Relaxed structures: C2As2Te

One point defect at a time was put into C2As2Te: C vacancy; As vacancy. The perfect cell has 35 atoms. Its lattice was held, and the atoms relaxed.

C2As2Te (P-3m1), relaxed in PBE+D3(BJ) (Quantum ESPRESSO):
{"group": "P-3m1", "cell": {"a": 3.169, "c": 9.22}, "sites": [["As", "2d", "1/3", "2/3", 0.1484], ["C", "2c", 0, 0, 0.2409], ["Te", "1b", 0, 0, 0.5]]}

A neutral C vacancy in C2As2Te (P-3m1), 35-atom cell, relaxed in PBE+D3(BJ) (Quantum ESPRESSO):
{"group": "P3", "cell": {"a": 8.384, "c": 9.22}, "sites": [["As", "1b", "1/3", "2/3", 0.8537], ["As", "1c", "2/3", "1/3", 0.1544], ["As", "3d", 0.0486, 0.2368, 0.851], ["As", "3d", 0.0975, 0.472, 0.1518], ["As", "3d", 0.2474, 0.1964, 0.1561], ["As", "3d", 0.4749, 0.3799, 0.8573], ["C", "1a", 0, 0, 0.7644], ["C", "3d", 0.14, 0.7047, 0.2417], ["C", "3d", 0.1412, 0.7126, 0.7606], ["C", "3d", 0.4301, 0.143, 0.7645], ["C", "3d", 0.4336, 0.1426, 0.2454], ["Te", "1a", 0, 0, 0.3641], ["Te", "3d", 0.1304, 0.7078, 0.5058], ["Te", "3d", 0.4211, 0.1306, 0.5064]]}

A neutral As vacancy in C2As2Te (P-3m1), 35-atom cell, relaxed in PBE+D3(BJ) (Quantum ESPRESSO):
{"group": "P3", "cell": {"a": 8.384, "c": 9.22}, "sites": [["As", "1c", "2/3", "1/3", 0.8536], ["As", "3d", 0.0956, 0.4766, 0.8525], ["As", "3d", 0.1407, 0.7169, 0.1525], ["As", "3d", 0.238, 0.19, 0.8538], ["As", "3d", 0.4239, 0.1359, 0.1533], ["C", "1b", "1/3", "2/3", 0.2389], ["C", "1b", "1/3", "2/3", 0.7603], ["C", "3d", 0.0482, 0.2387, 0.7665], ["C", "3d", 0.0542, 0.2604, 0.2482], ["C", "3d", 0.4735, 0.3739, 0.2411], ["C", "3d", 0.4752, 0.3795, 0.7629], ["Te", "1b", "1/3", "2/3", 0.4944], ["Te", "3d", 0.0574, 0.2417, 0.4761], ["Te", "3d", 0.4713, 0.3723, 0.4943]]}
